Relaxed structures from a DFT study of an adlayer of C6H6 on Mo(110)

They can include metastable forms and reference structures, such as a clean host or a free molecule. Learned potentials proposed many of the starting structures, and made any amorphous part.

A slab (C24H24Mo100), relaxed in rev-vdW-DF2 with the first 50 atoms held:
148
Lattice="13.6343 0 0 -4.5448 12.8545 0 0 0 25" pbc="T T F"
Mo 0 0 6
Mo 2.727 0 6
Mo 5.454 0 6
Mo 8.181 0 6
Mo 10.907 0 6
Mo -0.909 2.571 6
Mo 1.818 2.571 6
Mo 4.545 2.571 6
Mo 7.272 2.571 6
Mo 9.998 2.571 6
Mo -1.818 5.142 6
Mo 0.909 5.142 6
Mo 3.636 5.142 6
Mo 6.363 5.142 6
Mo 9.089 5.142 6
Mo -2.727 7.713 6
Mo 0 7.713 6
Mo 2.727 7.713 6
Mo 5.454 7.713 6
Mo 8.181 7.713 6
Mo -3.636 10.284 6
Mo -0.909 10.284 6
Mo 1.818 10.284 6
Mo 4.545 10.284 6
Mo 7.272 10.284 6
Mo 0.909 1.286 8.226
Mo 3.636 1.286 8.226
Mo 6.363 1.286 8.226
Mo 9.089 1.286 8.226
Mo 11.816 1.286 8.226
Mo 0 3.856 8.226
Mo 2.727 3.856 8.226
Mo 5.454 3.856 8.226
Mo 8.181 3.856 8.226
Mo 10.907 3.856 8.226
Mo -0.909 6.427 8.226
Mo 1.818 6.427 8.226
Mo 4.545 6.427 8.226
Mo 7.272 6.427 8.226
Mo 9.999 6.427 8.226
Mo -1.818 8.998 8.226
Mo 0.909 8.998 8.226
Mo 3.636 8.998 8.226
Mo 6.363 8.998 8.226
Mo 9.089 8.998 8.226
Mo -2.727 11.569 8.226
Mo 0 11.569 8.226
Mo 2.727 11.569 8.226
Mo 5.454 11.569 8.226
Mo 8.181 11.569 8.226
Mo 5.457 0.014 10.431
Mo 10.915 0.003 10.435
Mo -0.9 2.563 10.428
Mo 7.258 2.57 10.431
Mo 0.913 5.14 10.438
Mo 9.085 5.144 10.438
Mo 2.741 7.714 10.431
Mo 10.899 7.721 10.428
Mo -0.917 10.281 10.435
Mo 4.541 10.27 10.431
Mo 0.015 0.002 10.479
Mo 1.797 2.571 10.466
Mo 4.517 2.59 10.486
Mo 10.005 2.573 10.472
Mo -1.818 5.142 10.473
Mo 6.372 5.122 10.461
Mo 3.627 5.162 10.462
Mo -0.007 7.711 10.472
Mo 5.482 7.694 10.486
Mo 8.202 7.713 10.466
Mo 1.811 10.288 10.458
Mo 7.249 10.289 10.457
Mo 9.983 10.281 10.479
Mo -1.795 12.85 10.457
Mo 3.643 12.851 10.458
Mo 0.925 1.287 12.567
Mo 3.647 1.269 12.59
Mo 6.379 1.265 12.567
Mo 9.021 1.288 12.582
Mo 10.925 3.834 12.567
Mo 5.471 3.853 12.581
Mo 4.527 6.431 12.582
Mo -0.927 6.451 12.567
Mo 0.977 8.997 12.582
Mo 3.62 9.019 12.567
Mo 6.352 9.014 12.589
Mo 9.073 8.997 12.567
Mo 2.727 11.569 12.573
Mo 11.798 1.264 12.679
Mo 2.743 3.83 12.749
Mo 0.011 3.868 12.69
Mo 8.181 3.857 12.695
Mo 1.818 6.427 12.695
Mo 9.988 6.416 12.69
Mo 7.255 6.454 12.748
Mo -1.799 9.02 12.679
Mo -2.735 11.558 12.746
Mo 0.017 11.566 12.673
Mo 5.437 11.572 12.674
Mo 8.189 11.58 12.747
C 10.064 0.376 14.612
C 9.758 4.65 14.633
C 0.242 5.637 14.633
C -0.064 9.911 14.612
C 6.546 10.992 14.819
C -1.09 12.149 14.817
C 12.518 0.188 14.878
H 9.163 0.98 14.858
C 11.355 1.031 14.852
C 1.287 3.406 14.873
C 2.611 4.004 14.93
C 8.468 4.008 14.887
H 10.643 4.037 14.895
C 0.093 4.203 14.882
C 7.294 4.83 14.856
C 2.706 5.456 14.855
C 9.907 6.084 14.882
H -0.642 6.25 14.895
C 1.532 6.278 14.887
C 7.389 6.283 14.93
C 8.713 6.88 14.872
C -1.355 9.256 14.852
H 0.838 9.307 14.858
C -2.517 10.099 14.878
C 0.086 11.334 14.875
C -2.421 11.549 14.917
C 7.877 11.592 14.917
C 5.369 11.807 14.875
H 3.545 0.342 15.14
H 6.455 9.945 15.142
H 1.213 2.368 15.216
H 6.35 4.38 15.188
H 3.65 5.907 15.186
H 8.788 7.919 15.214
H -0.188 0.625 15.255
H 10.189 9.661 15.257
H 4.443 11.413 15.296
H 1.013 11.729 15.295
H 11.381 1.978 15.396
H 8.425 3.032 15.37
H 3.414 3.45 15.422
H -0.794 3.827 15.393
H 10.795 6.461 15.393
H 6.587 6.838 15.422
H 1.575 7.255 15.37
H -1.38 8.309 15.396
H 8.64 11.038 15.466
H -3.185 12.103 15.466

A slab (C24H24Mo100), relaxed in rev-vdW-DF2 with the first 50 atoms held:
148
Lattice="13.6343 0 0 -4.5448 12.8545 0 0 0 25" pbc="T T F"
Mo 0 0 6
Mo 2.727 0 6
Mo 5.454 0 6
Mo 8.181 0 6
Mo 10.907 0 6
Mo -0.909 2.571 6
Mo 1.818 2.571 6
Mo 4.545 2.571 6
Mo 7.272 2.571 6
Mo 9.998 2.571 6
Mo -1.818 5.142 6
Mo 0.909 5.142 6
Mo 3.636 5.142 6
Mo 6.363 5.142 6
Mo 9.089 5.142 6
Mo -2.727 7.713 6
Mo 0 7.713 6
Mo 2.727 7.713 6
Mo 5.454 7.713 6
Mo 8.181 7.713 6
Mo -3.636 10.284 6
Mo -0.909 10.284 6
Mo 1.818 10.284 6
Mo 4.545 10.284 6
Mo 7.272 10.284 6
Mo 0.909 1.286 8.226
Mo 3.636 1.286 8.226
Mo 6.363 1.286 8.226
Mo 9.089 1.286 8.226
Mo 11.816 1.286 8.226
Mo 0 3.856 8.226
Mo 2.727 3.856 8.226
Mo 5.454 3.856 8.226
Mo 8.181 3.856 8.226
Mo 10.907 3.856 8.226
Mo -0.909 6.427 8.226
Mo 1.818 6.427 8.226
Mo 4.545 6.427 8.226
Mo 7.272 6.427 8.226
Mo 9.999 6.427 8.226
Mo -1.818 8.998 8.226
Mo 0.909 8.998 8.226
Mo 3.636 8.998 8.226
Mo 6.363 8.998 8.226
Mo 9.089 8.998 8.226
Mo -2.727 11.569 8.226
Mo 0 11.569 8.226
Mo 2.727 11.569 8.226
Mo 5.454 11.569 8.226
Mo 8.181 11.569 8.226
Mo 1.811 2.571 10.438
Mo 7.285 2.552 10.445
Mo 9.996 2.583 10.431
Mo -1.811 5.132 10.447
Mo 3.631 5.137 10.431
Mo -0.009 7.716 10.434
Mo 5.452 7.707 10.433
Mo -0.887 10.28 10.448
Mo 1.809 10.299 10.437
Mo 7.281 10.294 10.432
Mo 3.62 12.847 10.437
Mo 9.089 12.851 10.434
Mo 2.712 0.005 10.464
Mo 5.438 0.012 10.464
Mo 10.898 0.005 10.459
Mo -0.91 2.574 10.48
Mo 4.538 2.585 10.469
Mo 0.907 5.142 10.479
Mo 6.362 5.131 10.472
Mo 9.091 5.158 10.479
Mo 2.723 7.711 10.47
Mo 8.166 7.732 10.455
Mo 10.914 7.685 10.461
Mo -3.613 10.265 10.477
Mo 4.549 10.28 10.458
Mo 5.475 3.867 12.55
Mo 11.818 1.224 12.571
Mo 3.669 1.275 12.644
Mo 6.367 1.296 12.597
Mo 9.992 6.441 12.567
Mo 1.836 6.454 12.559
Mo 9.063 8.996 12.575
Mo 3.614 9.067 12.581
Mo -2.758 11.548 12.552
Mo -0.015 11.566 12.588
Mo 2.744 11.565 12.567
Mo 5.455 11.568 12.571
Mo 8.15 11.568 12.573
Mo 0.905 1.258 12.719
Mo 9.091 1.27 12.666
Mo 0.003 3.847 12.653
Mo 10.876 3.829 12.691
Mo 2.735 3.869 12.705
Mo 8.175 3.869 12.73
Mo 7.26 6.431 12.746
Mo -0.912 6.452 12.694
Mo 4.553 6.455 12.667
Mo -1.852 9.01 12.731
Mo 0.901 9.001 12.696
Mo 6.346 9.014 12.684
C 10.592 1.924 14.623
C 0.671 7.309 14.648
C 4.812 8.391 14.616
C 2.505 1.226 14.801
C 8.13 2.103 14.769
C 3.327 2.422 14.79
C 0.461 2.619 14.773
C 1.288 3.825 14.762
C 4.604 6.955 14.838
C 7.256 8.127 14.838
C -0.328 9.572 14.812
C 1.076 1.324 14.934
C 9.307 1.284 14.862
H 11.466 1.288 14.88
C 10.745 3.366 14.858
C 8.223 3.56 14.896
C 2.721 3.724 14.917
C 9.546 4.156 14.87
C 5.771 6.117 14.85
C -0.639 6.692 14.881
H 1.546 6.692 14.927
C 7.117 6.674 14.917
C -1.787 7.553 14.872
C 0.841 8.739 14.887
C -1.667 8.997 14.911
H 3.95 9.047 14.867
C 6.112 8.984 14.887
H 2.968 0.293 15.135
H 7.176 1.649 15.085
H 4.363 2.327 15.126
H -0.221 10.618 15.132
H -0.544 2.71 15.177
H 0.839 4.731 15.164
H 5.648 5.093 15.22
H 9.632 5.18 15.246
H 10.894 7.134 15.214
H 8.22 8.545 15.161
H 9.254 0.283 15.294
H 6.191 9.988 15.308
H 0.526 0.526 15.434
H 11.597 3.745 15.428
H 7.434 4.073 15.449
H 3.26 4.514 15.441
H -0.721 5.741 15.412
H 3.714 6.631 15.383
H 1.74 9.115 15.379
H -2.456 9.576 15.396
H 7.876 6.127 15.479

A slab (C30H30Mo100), relaxed in rev-vdW-DF2 with the first 50 atoms held:
160
Lattice="13.6343 0 0 -4.5448 12.8545 0 0 0 25" pbc="T T F"
Mo 0 0 6
Mo 2.727 0 6
Mo 5.454 0 6
Mo 8.181 0 6
Mo 10.907 0 6
Mo -0.909 2.571 6
Mo 1.818 2.571 6
Mo 4.545 2.571 6
Mo 7.272 2.571 6
Mo 9.998 2.571 6
Mo -1.818 5.142 6
Mo 0.909 5.142 6
Mo 3.636 5.142 6
Mo 6.363 5.142 6
Mo 9.089 5.142 6
Mo -2.727 7.713 6
Mo 0 7.713 6
Mo 2.727 7.713 6
Mo 5.454 7.713 6
Mo 8.181 7.713 6
Mo -3.636 10.284 6
Mo -0.909 10.284 6
Mo 1.818 10.284 6
Mo 4.545 10.284 6
Mo 7.272 10.284 6
Mo 0.909 1.286 8.226
Mo 3.636 1.286 8.226
Mo 6.363 1.286 8.226
Mo 9.089 1.286 8.226
Mo 11.816 1.286 8.226
Mo 0 3.856 8.226
Mo 2.727 3.856 8.226
Mo 5.454 3.856 8.226
Mo 8.181 3.856 8.226
Mo 10.907 3.856 8.226
Mo -0.909 6.427 8.226
Mo 1.818 6.427 8.226
Mo 4.545 6.427 8.226
Mo 7.272 6.427 8.226
Mo 9.999 6.427 8.226
Mo -1.818 8.998 8.226
Mo 0.909 8.998 8.226
Mo 3.636 8.998 8.226
Mo 6.363 8.998 8.226
Mo 9.089 8.998 8.226
Mo -2.727 11.569 8.226
Mo 0 11.569 8.226
Mo 2.727 11.569 8.226
Mo 5.454 11.569 8.226
Mo 8.181 11.569 8.226
Mo 8.19 0.001 10.441
Mo 1.807 2.57 10.441
Mo 7.277 2.574 10.438
Mo 9.987 2.576 10.421
Mo -2.725 7.73 10.431
Mo 0.015 7.698 10.444
Mo 2.727 7.713 10.44
Mo 5.438 7.727 10.444
Mo 8.178 7.695 10.431
Mo -4.534 12.849 10.421
Mo -1.824 12.851 10.438
Mo 4.547 2.585 10.464
Mo 12.709 2.575 10.471
Mo 0.912 5.129 10.489
Mo 3.622 5.15 10.46
Mo 6.344 5.148 10.454
Mo 9.091 5.117 10.457
Mo -1.821 5.155 10.451
Mo -3.638 10.309 10.457
Mo -0.891 10.277 10.454
Mo 1.831 10.275 10.46
Mo 4.541 10.296 10.489
Mo 7.273 10.271 10.451
Mo 0.906 12.84 10.464
Mo 6.378 12.85 10.471
Mo 7.235 6.457 12.547
Mo -1.782 8.968 12.548
Mo 0.894 1.287 12.623
Mo 9.101 1.283 12.621
Mo 11.816 1.285 12.551
Mo 5.444 3.857 12.584
Mo 8.13 3.902 12.581
Mo 4.571 6.433 12.632
Mo 0.88 8.991 12.632
Mo -2.679 11.523 12.581
Mo 0.009 11.568 12.584
Mo 3.611 1.246 12.696
Mo 6.386 1.324 12.696
Mo 2.7 3.808 12.72
Mo 10.873 3.797 12.667
Mo -0.042 3.877 12.665
Mo -0.983 6.368 12.66
Mo 1.833 6.415 12.691
Mo 9.992 6.452 12.686
Mo 3.619 9.009 12.691
Mo 9.094 8.973 12.686
Mo 6.434 9.057 12.661
Mo 5.493 11.548 12.666
Mo 2.752 11.616 12.719
Mo 8.212 11.627 12.668
C 9.596 4.793 14.6
C 9.486 10.63 14.598
C 3.693 2.675 14.739
C 1.283 3.202 14.677
C -2.28 6.541 14.744
C 3.431 6.484 14.724
C 2.017 8.936 14.724
C 7.73 8.879 14.746
C 4.165 12.216 14.679
C 1.756 12.746 14.737
C 9.055 0.772 14.831
C 2.016 0.851 14.815
C 7.978 1.714 14.813
C 0.939 1.791 14.831
H 8.539 4.556 14.833
C -1.247 5.509 14.825
C 9.93 6.2 14.812
C 1.278 7.7 14.768
C 4.17 7.72 14.769
C 9.154 9.222 14.812
C 6.696 9.909 14.826
H -3.091 10.868 14.832
C 3.416 1.254 14.86
C 6.578 1.312 14.859
C 2.644 3.625 14.888
C 10.569 3.777 14.887
C 11.945 4.114 14.86
C 1.992 6.469 14.888
C 3.456 8.951 14.889
C 7.136 11.306 14.861
C 8.512 11.645 14.887
C 2.803 11.795 14.888
H 3.994 5.602 15.03
H 1.454 9.818 15.032
H 0.77 12.384 15.049
H 4.677 3.037 15.052
H 0.582 3.921 15.094
H 0.256 7.736 15.147
H 5.192 7.683 15.148
H 4.864 11.496 15.098
H 8.172 2.714 15.202
H -2.013 7.516 15.171
H 7.464 7.904 15.172
H -2.722 12.705 15.204
H 10.259 2.821 15.294
H -1.049 3.364 15.318
H 6.495 12.054 15.321
H 8.82 12.6 15.296
H 9.983 1.018 15.353
H 0.011 1.545 15.354
H 1.512 5.659 15.427
H -0.38 5.756 15.444
H 9.26 6.789 15.441
H 9.824 8.637 15.444
H 5.828 9.662 15.444
H 3.936 9.761 15.429
H 4.08 0.646 15.472
H 5.914 1.919 15.472
H 2.842 4.469 15.535
H 2.604 10.951 15.534

A slab (C30H30Mo100), relaxed in rev-vdW-DF2 with the first 50 atoms held:
160
Lattice="13.6343 0 0 -4.5448 12.8545 0 0 0 25" pbc="T T F"
Mo 0 0 6
Mo 2.727 0 6
Mo 5.454 0 6
Mo 8.181 0 6
Mo 10.907 0 6
Mo -0.909 2.571 6
Mo 1.818 2.571 6
Mo 4.545 2.571 6
Mo 7.272 2.571 6
Mo 9.998 2.571 6
Mo -1.818 5.142 6
Mo 0.909 5.142 6
Mo 3.636 5.142 6
Mo 6.363 5.142 6
Mo 9.089 5.142 6
Mo -2.727 7.713 6
Mo 0 7.713 6
Mo 2.727 7.713 6
Mo 5.454 7.713 6
Mo 8.181 7.713 6
Mo -3.636 10.284 6
Mo -0.909 10.284 6
Mo 1.818 10.284 6
Mo 4.545 10.284 6
Mo 7.272 10.284 6
Mo 0.909 1.286 8.226
Mo 3.636 1.286 8.226
Mo 6.363 1.286 8.226
Mo 9.089 1.286 8.226
Mo 11.816 1.286 8.226
Mo 0 3.856 8.226
Mo 2.727 3.856 8.226
Mo 5.454 3.856 8.226
Mo 8.181 3.856 8.226
Mo 10.907 3.856 8.226
Mo -0.909 6.427 8.226
Mo 1.818 6.427 8.226
Mo 4.545 6.427 8.226
Mo 7.272 6.427 8.226
Mo 9.999 6.427 8.226
Mo -1.818 8.998 8.226
Mo 0.909 8.998 8.226
Mo 3.636 8.998 8.226
Mo 6.363 8.998 8.226
Mo 9.089 8.998 8.226
Mo -2.727 11.569 8.226
Mo 0 11.569 8.226
Mo 2.727 11.569 8.226
Mo 5.454 11.569 8.226
Mo 8.181 11.569 8.226
Mo 8.19 -0.001 10.442
Mo 1.807 2.569 10.44
Mo 7.277 2.573 10.439
Mo 9.986 2.575 10.421
Mo -2.725 7.729 10.432
Mo 0.014 7.697 10.445
Mo 2.725 7.712 10.44
Mo 5.437 7.727 10.444
Mo 8.177 7.694 10.43
Mo -4.535 12.848 10.421
Mo -1.824 12.85 10.438
Mo 4.546 2.584 10.464
Mo 12.708 2.574 10.47
Mo 0.911 5.128 10.49
Mo 3.621 5.149 10.46
Mo 6.343 5.147 10.454
Mo 9.091 5.115 10.457
Mo -1.821 5.153 10.451
Mo -3.638 10.307 10.457
Mo -0.891 10.276 10.454
Mo 1.83 10.274 10.46
Mo 4.54 10.296 10.489
Mo 7.273 10.269 10.451
Mo 0.906 12.84 10.463
Mo 6.377 12.849 10.472
Mo 7.233 6.455 12.546
Mo -1.784 8.965 12.548
Mo 0.895 1.285 12.62
Mo 9.102 1.279 12.626
Mo 11.814 1.285 12.551
Mo 5.443 3.856 12.584
Mo 8.13 3.9 12.58
Mo 4.571 6.433 12.632
Mo 0.879 8.989 12.633
Mo -2.679 11.52 12.582
Mo 0.006 11.566 12.584
Mo 3.609 1.244 12.697
Mo 6.384 1.323 12.696
Mo 2.7 3.807 12.72
Mo 10.875 3.797 12.669
Mo -0.04 3.873 12.661
Mo -0.984 6.366 12.665
Mo 1.831 6.414 12.692
Mo 9.989 6.45 12.685
Mo 3.617 9.009 12.691
Mo 9.091 8.971 12.686
Mo 6.433 9.055 12.656
Mo 5.495 11.543 12.668
Mo 2.749 11.615 12.719
Mo 8.213 11.627 12.666
C 9.594 4.796 14.597
C 9.483 10.634 14.595
C 3.691 2.672 14.738
C 1.284 3.211 14.678
C 3.432 6.486 14.724
C 2.017 8.937 14.724
C 7.724 8.886 14.735
C 4.163 12.22 14.678
C 1.754 12.748 14.737
C 9.053 0.776 14.835
C 2.006 0.856 14.815
C 7.978 1.716 14.818
C 0.933 1.802 14.829
H 8.538 4.556 14.83
C -1.254 5.529 14.835
C 9.921 6.206 14.811
C -2.29 6.553 14.753
C 1.278 7.701 14.768
C 4.17 7.722 14.769
C 9.149 9.226 14.809
C 6.69 9.919 14.819
H -3.094 10.871 14.83
C 3.408 1.252 14.861
C 6.578 1.314 14.86
C 2.646 3.626 14.889
C 10.572 3.785 14.889
C 11.946 4.131 14.865
C 1.993 6.469 14.888
C 3.455 8.953 14.889
C 7.134 11.314 14.86
C 8.51 11.65 14.887
C 2.802 11.797 14.888
H 3.995 5.604 15.032
H 1.454 9.819 15.033
H 0.768 12.388 15.05
H 4.676 3.031 15.052
H 0.586 3.936 15.091
H 0.257 7.737 15.147
H 5.192 7.686 15.147
H 4.863 11.499 15.094
H 8.171 2.717 15.206
H -2.029 7.532 15.174
H 7.456 7.913 15.166
H -2.737 12.712 15.205
H 0.002 1.559 15.348
H 10.267 2.828 15.297
H -1.043 3.386 15.324
H 6.493 12.062 15.32
H 8.819 12.605 15.295
H 9.983 1.021 15.355
H 1.514 5.66 15.431
H 9.245 6.791 15.437
H 5.826 9.671 15.441
H 3.934 9.763 15.428
H 4.069 0.642 15.474
H 5.913 1.921 15.472
H 2.848 4.471 15.534
H -0.386 5.778 15.45
H 9.813 8.643 15.45
H 2.604 10.953 15.534

A slab (C36H36Mo100), relaxed in rev-vdW-DF2 with the first 50 atoms held:
172
Lattice="13.6343 0 0 -4.5448 12.8545 0 0 0 25" pbc="T T F"
Mo 0 0 6
Mo 2.727 0 6
Mo 5.454 0 6
Mo 8.181 0 6
Mo 10.907 0 6
Mo -0.909 2.571 6
Mo 1.818 2.571 6
Mo 4.545 2.571 6
Mo 7.272 2.571 6
Mo 9.998 2.571 6
Mo -1.818 5.142 6
Mo 0.909 5.142 6
Mo 3.636 5.142 6
Mo 6.363 5.142 6
Mo 9.089 5.142 6
Mo -2.727 7.713 6
Mo 0 7.713 6
Mo 2.727 7.713 6
Mo 5.454 7.713 6
Mo 8.181 7.713 6
Mo -3.636 10.284 6
Mo -0.909 10.284 6
Mo 1.818 10.284 6
Mo 4.545 10.284 6
Mo 7.272 10.284 6
Mo 0.909 1.286 8.226
Mo 3.636 1.286 8.226
Mo 6.363 1.286 8.226
Mo 9.089 1.286 8.226
Mo 11.816 1.286 8.226
Mo 0 3.856 8.226
Mo 2.727 3.856 8.226
Mo 5.454 3.856 8.226
Mo 8.181 3.856 8.226
Mo 10.907 3.856 8.226
Mo -0.909 6.427 8.226
Mo 1.818 6.427 8.226
Mo 4.545 6.427 8.226
Mo 7.272 6.427 8.226
Mo 9.999 6.427 8.226
Mo -1.818 8.998 8.226
Mo 0.909 8.998 8.226
Mo 3.636 8.998 8.226
Mo 6.363 8.998 8.226
Mo 9.089 8.998 8.226
Mo -2.727 11.569 8.226
Mo 0 11.569 8.226
Mo 2.727 11.569 8.226
Mo 5.454 11.569 8.226
Mo 8.181 11.569 8.226
Mo 1.822 2.567 10.437
Mo 9.983 2.565 10.44
Mo 0.912 5.133 10.449
Mo -2.722 7.721 10.418
Mo 2.727 7.715 10.436
Mo -3.629 10.279 10.45
Mo -0.889 10.285 10.43
Mo 1.83 10.281 10.444
Mo 7.282 10.268 10.429
Mo -4.528 12.848 10.423
Mo 2.731 0.009 10.452
Mo 5.453 0.016 10.465
Mo 10.932 0.009 10.459
Mo 4.548 2.585 10.457
Mo 7.27 2.556 10.463
Mo 12.717 2.575 10.472
Mo 6.34 5.146 10.469
Mo 9.094 5.11 10.458
Mo 3.625 5.153 10.46
Mo 11.793 5.17 10.475
Mo -0.001 7.699 10.454
Mo 5.44 7.712 10.452
Mo 8.185 7.677 10.45
Mo 4.556 10.276 10.46
Mo 3.647 12.837 10.478
Mo -0.063 3.871 12.549
Mo -2.695 11.568 12.509
Mo 11.805 1.302 12.558
Mo 5.452 3.851 12.59
Mo 8.174 3.872 12.585
Mo -0.947 6.386 12.605
Mo 7.263 6.42 12.588
Mo -1.754 9.013 12.61
Mo 0.932 8.995 12.613
Mo 6.408 9.006 12.65
Mo 9.066 9.019 12.635
Mo 0.064 11.529 12.635
Mo 2.792 11.611 12.615
Mo 9.108 1.23 12.688
Mo 0.913 1.3 12.682
Mo 3.633 1.294 12.743
Mo 6.364 1.326 12.662
Mo 2.697 3.829 12.665
Mo 1.796 6.42 12.688
Mo 4.547 6.418 12.654
Mo 10.013 6.553 12.705
Mo 3.649 9.006 12.695
Mo 5.561 11.549 12.681
Mo 8.272 11.608 12.675
Mo 10.882 3.76 12.765
C -1.572 10.63 14.357
H -2.512 11.296 14.444
C 7.612 0.394 14.473
C 1.037 2.999 14.497
H 2.94 12.082 14.546
H -0.257 12.362 14.537
C 9.286 4.207 14.595
C 8.892 5.639 14.595
H 5.486 0.774 14.725
C 3.497 2.835 14.715
H 0.164 3.635 14.727
C 11.303 6.213 14.682
C 1.249 7.863 14.7
H -2.652 8.727 14.672
C 2.098 9.036 14.712
C 7.699 9.172 14.718
C 8.767 10.158 14.701
H 9.779 0.315 14.772
C 2.313 3.654 14.78
C 3.245 6.42 14.755
C 4.087 7.592 14.766
C 6.338 9.635 14.839
C 0.848 1.614 14.898
H 8.509 3.496 14.925
C 11.645 4.815 14.935
C 1.812 6.559 14.882
C 9.912 6.63 14.874
C 3.507 8.902 14.899
C 6.008 11.053 14.891
C -0.382 11.312 14.891
C 8.445 11.555 14.889
C 7.097 11.997 14.87
C 2.023 0.851 15.05
C 6.475 1.113 15.035
C 3.35 1.404 14.966
C 10.629 3.847 15.008
H 7.877 5.86 14.978
H -1.581 6.928 15.032
H 0.223 7.991 15.035
C -1.791 9.329 14.999
H 1.661 9.976 15.038
C 8.879 0.849 15.059
H 4.425 3.286 15.092
H 3.715 5.51 15.124
H 5.106 7.429 15.117
H 9.72 9.869 15.142
H 11.477 0.171 15.211
H 7.898 8.211 15.195
H -0.097 1.297 15.343
H 9.194 12.2 15.331
H -1.045 4.622 15.444
H 1.213 5.825 15.416
H 4.016 9.696 15.435
H 5.107 11.33 15.447
H 10.827 2.883 15.465
H 2.31 4.463 15.502
H 9.676 7.493 15.501
H 5.725 8.988 15.454
H -2.59 12.732 15.536
H 4.059 0.956 15.664
C 6.561 1.921 16.171
C 0.122 11.027 16.162
C 8.923 1.557 16.265
C -1.258 9.057 16.267
H 5.646 2.351 16.586
H 0.889 11.681 16.589
H 9.882 1.668 16.777
C 7.773 2.102 16.839
H -1.587 8.161 16.8
C -0.348 9.924 16.882
H 7.821 2.648 17.781
H 0.012 9.722 17.892

A slab (C36H36Mo100), relaxed in rev-vdW-DF2 with the first 50 atoms held:
172
Lattice="13.6343 0 0 -4.5448 12.8545 0 0 0 25" pbc="T T F"
Mo 0 0 6
Mo 2.727 0 6
Mo 5.454 0 6
Mo 8.181 0 6
Mo 10.907 0 6
Mo -0.909 2.571 6
Mo 1.818 2.571 6
Mo 4.545 2.571 6
Mo 7.272 2.571 6
Mo 9.998 2.571 6
Mo -1.818 5.142 6
Mo 0.909 5.142 6
Mo 3.636 5.142 6
Mo 6.363 5.142 6
Mo 9.089 5.142 6
Mo -2.727 7.713 6
Mo 0 7.713 6
Mo 2.727 7.713 6
Mo 5.454 7.713 6
Mo 8.181 7.713 6
Mo -3.636 10.284 6
Mo -0.909 10.284 6
Mo 1.818 10.284 6
Mo 4.545 10.284 6
Mo 7.272 10.284 6
Mo 0.909 1.286 8.226
Mo 3.636 1.286 8.226
Mo 6.363 1.286 8.226
Mo 9.089 1.286 8.226
Mo 11.816 1.286 8.226
Mo 0 3.856 8.226
Mo 2.727 3.856 8.226
Mo 5.454 3.856 8.226
Mo 8.181 3.856 8.226
Mo 10.907 3.856 8.226
Mo -0.909 6.427 8.226
Mo 1.818 6.427 8.226
Mo 4.545 6.427 8.226
Mo 7.272 6.427 8.226
Mo 9.999 6.427 8.226
Mo -1.818 8.998 8.226
Mo 0.909 8.998 8.226
Mo 3.636 8.998 8.226
Mo 6.363 8.998 8.226
Mo 9.089 8.998 8.226
Mo -2.727 11.569 8.226
Mo 0 11.569 8.226
Mo 2.727 11.569 8.226
Mo 5.454 11.569 8.226
Mo 8.181 11.569 8.226
Mo 7.272 2.547 10.435
Mo 1.824 2.56 10.43
Mo 9.979 2.574 10.444
Mo 0.914 5.13 10.439
Mo 9.102 5.136 10.431
Mo 3.638 5.155 10.441
Mo 11.804 5.167 10.45
Mo 10.899 7.711 10.437
Mo -0.894 10.283 10.423
Mo 7.279 10.279 10.431
Mo -4.535 12.85 10.423
Mo 2.732 0.003 10.475
Mo 5.44 0.011 10.472
Mo 4.541 2.586 10.459
Mo 12.716 2.569 10.47
Mo 6.372 5.135 10.466
Mo -0.017 7.703 10.464
Mo 2.724 7.721 10.485
Mo 5.446 7.721 10.456
Mo 8.185 7.705 10.468
Mo -3.63 10.289 10.462
Mo 1.826 10.289 10.458
Mo 4.564 10.274 10.465
Mo 3.645 12.838 10.46
Mo 6.38 12.852 10.463
Mo 11.833 1.314 12.546
Mo -2.711 11.577 12.541
Mo 6.358 1.26 12.581
Mo 9.099 1.281 12.59
Mo 5.477 3.796 12.56
Mo -0.011 3.918 12.558
Mo -0.861 6.421 12.588
Mo 4.624 6.386 12.649
Mo 7.255 6.407 12.565
Mo 1.867 6.46 12.615
Mo 9.094 8.996 12.63
Mo 2.738 11.556 12.564
Mo 5.437 11.584 12.64
Mo 0.947 1.297 12.672
Mo 8.174 3.829 12.666
Mo 10.947 3.83 12.727
Mo 2.722 3.854 12.658
Mo 9.989 6.368 12.696
Mo -1.848 8.985 12.652
Mo 0.889 8.982 12.718
Mo 3.652 8.967 12.693
Mo 6.395 9.018 12.705
Mo 0.005 11.515 12.733
Mo 8.21 11.613 12.675
Mo 3.66 1.289 12.773
C 3.365 7.179 14.435
H 2.256 6.743 14.517
C 1.121 3.244 14.553
C 8.356 5.5 14.625
H 2.822 9.337 14.613
C -1.678 10.575 14.592
H 4.425 5.257 14.662
C -0.716 8.313 14.685
C 7.916 9.084 14.741
C 8.75 10.274 14.735
C 3.562 2.994 14.813
C 9.289 3.203 14.76
H 0.25 3.908 14.779
C 2.414 3.859 14.834
C -1.885 9.143 14.809
C 5.919 10.536 14.758
H -2.537 11.208 14.85
C 6.753 11.723 14.764
C 0.916 1.83 14.867
C 10.642 3.748 14.911
C 8.144 4.073 14.853
C 10.794 5.18 14.938
H 7.489 6.137 14.899
C 9.68 6.078 14.887
C 0.61 8.882 14.889
C 6.499 9.225 14.892
C 0.745 10.325 14.915
C -0.388 11.194 14.892
C 8.173 11.584 14.895
C 2.071 1.013 14.995
C 3.41 1.556 14.964
H -0.804 7.26 14.997
C 3.452 8.522 15.031
H 9.15 2.162 15.088
C 4.351 6.281 15.054
H 4.89 10.64 15.099
H 6.309 12.665 15.103
H 4.524 3.396 15.162
H 8.344 8.172 15.157
H 9.739 10.16 15.154
H -0.026 1.521 15.327
H 7.23 3.717 15.33
H -1.89 5.561 15.317
H 1.67 10.735 15.336
H 1.95 0.03 15.446
H 6.229 0.679 15.39
H 11.4 3.138 15.411
H 2.451 4.817 15.352
H 9.768 7.018 15.435
H 5.963 8.437 15.402
H -2.75 8.761 15.35
H 8.75 12.362 15.393
H 4.192 1.028 15.507
H 1.306 8.29 15.48
H -0.355 12.1 15.494
H 3.785 12.297 15.624
C 6.846 0.848 16.283
C 4.87 6.514 16.33
C 3.898 8.711 16.337
C 8.039 0.137 16.418
H 5.484 5.739 16.798
H 3.756 9.684 16.817
C 4.556 7.683 17.03
H 5.53 2.323 17.162
C 6.469 1.772 17.259
C 8.861 0.345 17.526
H 5.25 12.641 17.63
H 4.875 7.822 18.063
C 7.297 1.991 18.362
C 8.491 1.28 18.496
H 7.009 2.72 19.122
H 9.135 1.456 19.36
